Relaxed structures: Pnma CaZrO3(010) on Amm2 KNbO3(100)

1 cell of CaZrO3(010) on 2 of KNbO3(100), with [100] along [010]; the film is strained by +2.3% and −1.4% in the plane and −0.1% along its normal. The learned potential PET-MAD placed the film on the substrate, for up to three pairs of terminations. DFT then relaxed up to 6 Å on each side of the interface, with the rest of the substrate held and the rest of the film rigid, and the same atoms of each slab alone.

The interface (10 Ca, 10 K, 10 Nb, 60 O and 10 Zr atoms), relaxed in r2SCAN+rVV10:
100
Lattice="-4.0121 4.025 0 -4.038 -4.025 0 0 0 53.76" pbc="T T F"
K -3.964 0.061 6.824
O -5.939 2.098 6.921
Nb -2.054 -2.048 8.675
O -4.005 -1.91 8.795
O -5.933 0.022 8.799
O -1.949 0.147 8.815
O -3.867 2.069 8.815
Nb -2.005 2.011 9.087
O -5.977 -1.949 10.928
K -8.046 0.001 10.882
K -4.016 0.008 10.909
O -5.964 2.078 10.986
Nb -2.086 -2.08 12.929
O -3.967 -1.966 12.929
O -5.991 0.064 12.929
O -1.966 0.064 12.929
Nb -2.074 1.945 12.929
O -3.954 2.059 12.929
O -5.982 -1.951 14.911
O -1.957 -1.951 14.911
K -4.038 -0.013 14.911
K -0.013 -0.013 14.911
Nb -2.086 -2.08 16.894
O -3.967 -1.966 16.894
O -5.991 0.064 16.894
O -1.966 0.064 16.894
Nb -2.074 1.945 16.894
O -3.954 2.059 16.894
O -5.982 -1.951 18.877
O -1.957 -1.951 18.877
K -4.038 -0.013 18.877
K -0.013 -0.013 18.877
Nb -2.086 -2.08 20.86
O -3.967 -1.966 20.86
O -5.991 0.064 20.86
O -1.966 0.064 20.86
Nb -2.074 1.945 20.86
O -3.954 2.059 20.86
O -5.973 -1.948 22.83
K -4.036 -4.021 22.876
O -1.97 -1.947 22.855
K -4.023 -0.006 22.903
Nb -6.04 1.989 24.703
O -1.909 0.049 24.935
O -5.963 0.137 24.909
O -3.975 2.116 24.915
O -3.88 -1.95 24.956
Nb -2.056 1.964 25.025
O -5.986 -1.893 26.829
K -0.03 -0.012 26.966
O -4.332 1.557 28.565
O -1.888 -0.144 28.724
Zr -2.377 1.841 28.968
Zr -2.228 -2.05 29.193
O -6.556 -0.138 29.428
O -4.279 -1.938 29.457
Ca -4.554 -0.084 30.907
Ca -0.385 0.15 30.914
O -2.613 1.312 30.987
O -5.676 2.174 31.055
O -4.33 -1.773 32.529
O -6.719 -0.128 32.528
Zr -2.318 -2.164 33.047
Zr -2.32 1.868 32.985
O -1.964 -0.134 33.481
O -4.329 1.516 33.506
O -2.923 -2.422 34.998
O -6.094 -1.553 34.998
Ca -4.11 -0.283 34.999
Ca -4.187 3.658 34.999
O -1.923 -0.133 36.544
O -4.332 1.474 36.55
Zr -2.33 -2.147 36.995
Zr -2.316 1.878 36.995
O -4.34 -1.736 37.439
O -6.751 -0.134 37.445
Ca -4.562 0.016 38.992
Ca -0.449 0.095 38.992
O -2.577 1.284 38.992
O -5.751 2.153 38.992
O -4.34 -1.739 40.544
O -6.748 -0.134 40.536
Zr -2.33 -2.147 40.989
Zr -2.316 1.879 40.989
O -1.923 -0.133 41.441
O -4.331 1.474 41.435
O -2.925 -2.408 42.968
O -6.095 -1.553 42.968
Ca -4.128 -0.294 42.962
Ca -4.168 3.68 42.965
O -1.809 -0.154 44.603
O -4.314 1.365 44.602
Zr -2.356 -2.162 45.007
Zr -2.304 1.903 45.006
O -4.329 -1.651 45.391
O -6.845 -0.148 45.395
Ca -0.657 -0.065 46.752
Ca -4.407 0.209 46.751
O -2.481 1.295 46.945
O -5.759 2.037 46.944

The strained slab of Pnma CaZrO3(010) alone (10 Ca, 30 O and 10 Zr atoms), relaxed in r2SCAN+rVV10:
50
Lattice="-4.0121 4.025 0 -4.038 -4.025 0 0 0 32" pbc="T T F"
O -1.869 -0.146 6.865
O -4.317 1.426 6.867
Zr -2.242 -2.054 7.29
Zr -2.407 1.793 7.29
O -4.294 -1.945 7.634
O -6.549 -0.18 7.632
Ca -4.585 -0.083 9.055
Ca -0.359 0.117 9.055
O -2.618 1.282 9.195
O -5.742 2.181 9.194
O -4.343 -1.764 10.717
O -6.727 -0.13 10.711
Zr -2.322 -2.154 11.201
Zr -2.308 1.875 11.202
O -1.976 -0.127 11.677
O -4.334 1.533 11.677
O -2.923 -2.41 13.176
O -6.094 -1.542 13.176
Ca -4.111 -0.271 13.177
Ca -4.187 3.669 13.176
O -1.923 -0.122 14.722
O -4.332 1.485 14.728
Zr -2.33 -2.136 15.172
Zr -2.316 1.89 15.173
O -4.34 -1.725 15.616
O -6.751 -0.123 15.623
Ca -4.562 0.027 17.17
Ca -0.449 0.106 17.169
O -2.577 1.295 17.17
O -5.752 2.164 17.169
O -4.34 -1.728 18.722
O -6.748 -0.123 18.714
Zr -2.33 -2.136 19.167
Zr -2.317 1.89 19.166
O -1.923 -0.122 19.618
O -4.331 1.485 19.613
O -2.925 -2.397 21.146
O -6.096 -1.542 21.146
Ca -4.128 -0.283 21.14
Ca -4.168 3.691 21.142
O -1.809 -0.142 22.781
O -4.314 1.377 22.779
Zr -2.357 -2.151 23.184
Zr -2.304 1.914 23.184
O -4.329 -1.64 23.569
O -6.846 -0.136 23.573
Ca -0.657 -0.053 24.929
Ca -4.408 0.22 24.929
O -2.481 1.306 25.122
O -5.759 2.048 25.121

The interface (10 Ca, 10 K, 10 Nb, 60 O and 10 Zr atoms), relaxed in r2SCAN+rVV10:
100
Lattice="-4.0121 4.025 0 -4.038 -4.025 0 0 0 53.76" pbc="T T F"
K -3.964 0.061 6.618
O -5.939 2.098 6.715
Nb -2.054 -2.048 8.469
O -4.005 -1.91 8.59
O -5.933 0.022 8.593
O -1.949 0.147 8.609
O -3.867 2.069 8.61
Nb -2.005 2.011 8.881
O -5.977 -1.949 10.723
K -8.046 0.001 10.676
K -4.016 0.008 10.703
O -5.964 2.078 10.78
Nb -2.086 -2.08 12.723
O -3.967 -1.966 12.723
O -5.991 0.064 12.723
O -1.966 0.064 12.723
Nb -2.074 1.945 12.723
O -3.954 2.059 12.723
O -5.982 -1.951 14.706
O -1.957 -1.951 14.706
K -4.038 -0.013 14.706
K -0.013 -0.013 14.706
Nb -2.086 -2.08 16.689
O -3.967 -1.966 16.689
O -5.991 0.064 16.689
O -1.966 0.064 16.689
Nb -2.074 1.945 16.689
O -3.954 2.059 16.689
O -5.982 -1.951 18.671
O -1.957 -1.951 18.671
K -4.038 -0.013 18.671
K -0.013 -0.013 18.671
Nb -2.086 -2.08 20.654
O -3.967 -1.966 20.654
O -5.991 0.064 20.654
O -1.966 0.064 20.654
Nb -2.074 1.945 20.654
O -3.954 2.059 20.654
O -5.981 -1.947 22.621
K -4.035 -4.021 22.667
K -4.029 -0.001 22.698
O -5.969 2.065 22.65
Nb -2.03 -2.015 24.491
O -3.892 -1.947 24.732
O -1.914 0.031 24.734
O -5.975 0.143 24.756
O -3.987 2.115 24.754
Nb -2.048 1.975 24.859
O -5.949 -1.964 26.644
K -4.017 -3.985 26.665
O -3.372 -0.277 28.944
O -4.216 2.98 28.921
Ca -2.307 1.688 28.977
Ca -6.116 1.901 29.214
O -4.465 -2.481 30.409
O -6.016 -0.013 30.436
Zr -4.027 -0.445 30.846
Zr -3.985 3.597 30.869
O -1.982 -0.955 31.3
O -3.541 1.547 31.293
O -4.603 -0.724 32.887
O -7.769 0.147 32.884
Ca -1.843 1.345 32.891
Ca -5.787 1.404 32.918
O -1.998 -0.857 34.428
O -3.601 1.561 34.422
Zr -4.008 -0.452 34.872
Zr -3.994 3.573 34.872
O -4.417 -2.465 35.323
O -6.018 -0.042 35.316
O -3.417 -0.178 36.869
Ca -6.24 1.711 36.87
Ca -2.127 1.79 36.869
O -4.255 2.979 36.869
O -4.414 -2.464 38.413
O -6.018 -0.045 38.421
Zr -4.008 -0.452 38.867
Zr -3.995 3.573 38.866
O -1.997 -0.857 39.312
O -3.601 1.561 39.318
O -4.601 -0.727 40.863
O -7.772 0.142 40.862
Ca -1.853 1.328 40.863
Ca -5.789 1.412 40.864
O -1.998 -0.857 42.415
O -3.601 1.561 42.409
Zr -4 -0.473 42.846
Zr -3.979 3.562 42.846
O -4.409 -2.473 43.326
O -6.013 -0.056 43.317
O -3.408 -0.17 44.851
O -4.278 2.967 44.851
Ca -6.253 1.619 44.979
Ca -2.05 1.793 44.978
O -4.231 -2.521 46.417
O -5.968 -0.242 46.416
Zr -3.922 -0.369 46.758
Zr -4.082 3.482 46.757
O -1.982 -0.93 47.159
O -3.53 1.54 47.168

The strained slab of Pnma CaZrO3(010) alone (10 Ca, 30 O and 10 Zr atoms), relaxed in r2SCAN+rVV10:
50
Lattice="-4.0121 4.025 0 -4.038 -4.025 0 0 0 32" pbc="T T F"
O -3.425 -0.295 6.88
O -4.169 2.977 6.88
Ca -2.34 1.631 7.07
Ca -6.098 1.897 7.071
O -4.515 -2.485 8.42
O -6.013 0.034 8.42
Zr -4.04 -0.474 8.813
Zr -3.988 3.59 8.813
O -1.984 -0.967 9.222
O -3.501 1.534 9.221
O -4.601 -0.728 10.844
O -7.771 0.127 10.844
Ca -1.838 1.333 10.853
Ca -5.801 1.394 10.857
O -2 -0.868 12.385
O -3.602 1.55 12.379
Zr -4.01 -0.463 12.83
Zr -3.995 3.562 12.83
O -4.418 -2.476 13.28
O -6.019 -0.053 13.274
O -3.418 -0.189 14.827
Ca -6.242 1.699 14.827
Ca -2.128 1.779 14.826
O -4.256 2.968 14.827
O -4.415 -2.475 16.371
O -6.019 -0.056 16.379
Zr -4.009 -0.464 16.824
Zr -3.996 3.562 16.823
O -1.998 -0.868 17.27
O -3.602 1.55 17.276
O -4.602 -0.738 18.821
O -7.773 0.131 18.82
Ca -1.854 1.317 18.821
Ca -5.79 1.401 18.822
O -2 -0.868 20.372
O -3.602 1.55 20.367
Zr -4.001 -0.484 20.804
Zr -3.98 3.551 20.803
O -4.41 -2.484 21.284
O -6.014 -0.067 21.275
O -3.409 -0.181 22.809
O -4.279 2.955 22.809
Ca -6.254 1.608 22.936
Ca -2.051 1.782 22.936
O -4.232 -2.533 24.375
O -5.97 -0.253 24.374
Zr -3.924 -0.38 24.716
Zr -4.083 3.471 24.715
O -1.983 -0.941 25.116
O -3.531 1.529 25.125
